Relaxed structures: Cmcm TaB(001) on Fm-3m CaO(100)

4 cells of TaB(001) on 5 of CaO(100), with [100] along [011]; the film is strained by +3.5% and −2.2% in the plane and −0.5% along its normal. The learned potential PET-MAD placed the film on the substrate, for up to three pairs of terminations. DFT then relaxed up to 6 Å on each side of the interface, with the rest of the substrate held and the rest of the film rigid, and the same atoms of each slab alone.

The interface (32 B, 40 Ca, 40 O and 32 Ta atoms), relaxed in r2SCAN+rVV10:
144
Lattice="3.3892 0 0 0 16.9459 0 0 0 44.8" pbc="T T F"
Ca 1.695 1.692 7.224
Ca 1.695 5.081 7.224
Ca 1.695 8.47 7.224
Ca 1.695 11.859 7.224
Ca 1.695 15.248 7.224
O 3.389 3.386 7.255
O 3.389 6.775 7.255
O 3.389 10.165 7.255
O 3.389 13.554 7.255
O 3.389 16.943 7.255
Ca 0.001 -0.001 9.59
O 1.694 1.694 9.6
Ca 0.001 3.388 9.59
O 1.694 5.084 9.6
Ca 0.001 6.777 9.59
O 1.694 8.473 9.6
Ca 0.001 10.166 9.59
O 1.694 11.862 9.6
Ca 0.001 13.556 9.59
O 1.694 15.251 9.6
O 0 0 11.981
Ca 1.695 1.695 11.981
O 0 3.389 11.981
Ca 1.695 5.084 11.981
O 0 6.778 11.981
Ca 1.695 8.473 11.981
O 0 10.168 11.981
Ca 1.695 11.862 11.981
O 0 13.557 11.981
Ca 1.695 15.251 11.981
Ca 0 0 14.378
O 1.695 1.695 14.378
Ca 0 3.389 14.378
O 1.695 5.084 14.378
Ca 0 6.778 14.378
O 1.695 8.473 14.378
Ca 0 10.168 14.378
O 1.695 11.862 14.378
Ca 0 13.557 14.378
O 1.695 15.251 14.378
O 0 0 16.774
Ca 1.695 1.695 16.774
O 0 3.389 16.774
Ca 1.695 5.084 16.774
O 0 6.778 16.774
Ca 1.695 8.473 16.774
O 0 10.168 16.774
Ca 1.695 11.862 16.774
O 0 13.557 16.774
Ca 1.695 15.251 16.774
Ca 0 0 19.171
O 1.695 1.695 19.171
Ca 0 3.389 19.171
O 1.695 5.084 19.171
Ca 0 6.778 19.171
O 1.695 8.473 19.171
Ca 0 10.168 19.171
O 1.695 11.862 19.171
Ca 0 13.557 19.171
O 1.695 15.251 19.171
O 0 10.164 21.421
O 0 6.703 21.514
Ca 1.695 8.434 21.462
Ca 1.695 11.837 21.458
Ca 1.695 5.163 21.588
O 0 13.608 21.565
Ca 1.694 15.204 21.608
O 0 3.419 21.82
O 0 16.905 21.805
Ca 1.696 1.675 21.856
O 1.695 8.539 23.612
O 1.695 11.704 23.647
Ca 0.001 10.132 23.706
Ca 3.389 13.156 24.015
Ca 3.389 3.895 24.256
Ca 3.389 7.221 24.281
O 1.693 5.467 24.452
O 1.693 14.793 24.471
Ca 3.388 16.407 24.503
O 3.383 1.726 24.61
Ta 3.385 1.62 26.589
Ta 1.692 5.654 26.594
Ta 1.692 14.34 26.6
B 1.691 8.489 26.697
B 3.386 4.092 26.825
Ta 3.385 10.124 26.83
B 3.386 12.668 26.755
B 1.691 16.894 26.754
Ta 3.386 7.589 28.097
B 1.691 0.935 28.224
Ta 1.691 3.358 28.205
B 3.386 5.139 28.241
Ta 1.691 11.908 28.186
B 3.386 13.68 28.215
Ta 3.386 16.114 28.152
B 1.691 9.373 28.258
Ta 3.386 1.601 29.781
B 3.386 4.105 29.808
Ta 1.691 5.841 29.763
B 1.691 8.325 29.763
Ta 3.386 10.08 29.774
B 3.386 12.6 29.798
Ta 1.691 14.337 29.773
B 1.691 16.815 29.799
B 1.691 0.898 31.349
Ta 1.691 3.397 31.346
B 3.386 5.14 31.347
Ta 3.386 7.635 31.323
Ta 1.691 11.871 31.342
B 3.386 13.618 31.346
Ta 3.386 16.107 31.346
B 1.691 9.37 31.355
Ta 3.386 1.622 32.909
B 3.386 4.119 32.909
Ta 1.691 5.859 32.909
B 1.691 8.356 32.909
Ta 3.386 10.095 32.909
B 3.386 12.592 32.909
Ta 1.691 14.332 32.909
B 1.691 16.829 32.909
B 1.691 0.912 34.465
Ta 1.691 3.404 34.477
B 3.385 5.148 34.465
Ta 3.386 7.64 34.477
B 1.691 9.385 34.465
Ta 1.691 11.877 34.477
B 3.385 13.621 34.465
Ta 3.386 16.113 34.477
B 3.386 4.087 36.018
B 1.691 8.323 36.018
B 3.386 12.56 36.018
B 1.691 16.796 36.018
Ta 3.387 1.624 36.093
Ta 1.692 5.861 36.093
Ta 3.387 10.097 36.093
Ta 1.692 14.333 36.093
B 1.692 0.828 37.52
B 3.387 5.064 37.52
B 1.692 9.301 37.52
B 3.387 13.537 37.52
Ta 1.69 3.452 37.57
Ta 3.385 7.689 37.57
Ta 1.69 11.925 37.57
Ta 3.385 16.162 37.57

The strained slab of Cmcm TaB(001) alone (32 B and 32 Ta atoms), relaxed in r2SCAN+rVV10:
64
Lattice="3.3892 0 0 0 16.9459 0 0 0 24" pbc="T T F"
Ta 3.386 1.53 6.594
B 3.386 4.144 6.614
Ta 1.692 5.766 6.594
B 1.692 8.38 6.614
Ta 3.386 10.002 6.594
B 3.386 12.617 6.614
Ta 1.692 14.239 6.594
B 1.692 16.853 6.614
Ta 1.692 3.346 8.035
Ta 3.386 7.583 8.035
Ta 1.692 11.819 8.035
Ta 3.386 16.056 8.035
B 1.692 0.891 8.109
B 3.386 5.128 8.109
B 1.692 9.364 8.109
B 3.386 13.601 8.109
Ta 3.386 1.568 9.646
Ta 1.692 5.804 9.646
Ta 3.386 10.041 9.646
Ta 1.692 14.277 9.646
B 3.386 4.067 9.66
B 1.692 8.304 9.66
B 3.386 12.54 9.66
B 1.692 16.777 9.66
B 1.692 0.863 11.224
Ta 1.692 3.36 11.212
B 3.386 5.1 11.224
Ta 3.386 7.596 11.212
B 1.692 9.336 11.224
Ta 1.692 11.833 11.212
B 3.386 13.573 11.224
Ta 3.386 16.069 11.212
Ta 3.386 1.584 12.781
B 3.386 4.081 12.782
Ta 1.692 5.82 12.781
B 1.692 8.317 12.782
Ta 3.386 10.057 12.781
B 3.386 12.554 12.782
Ta 1.692 14.293 12.781
B 1.692 16.79 12.782
B 1.691 0.873 14.338
B 3.386 5.11 14.338
B 1.691 9.346 14.338
B 3.386 13.583 14.338
Ta 1.692 3.365 14.35
Ta 3.386 7.601 14.35
Ta 1.692 11.838 14.35
Ta 3.386 16.075 14.35
B 3.386 4.048 15.89
B 1.692 8.285 15.89
B 3.386 12.521 15.89
B 1.692 16.758 15.89
Ta 3.387 1.585 15.966
Ta 1.693 5.822 15.966
Ta 3.387 10.059 15.966
Ta 1.693 14.295 15.966
B 1.693 0.789 17.393
Ta 1.691 3.414 17.443
B 3.387 5.026 17.393
Ta 3.385 7.65 17.443
B 1.693 9.262 17.393
Ta 1.691 11.887 17.443
B 3.387 13.499 17.393
Ta 3.385 16.123 17.443
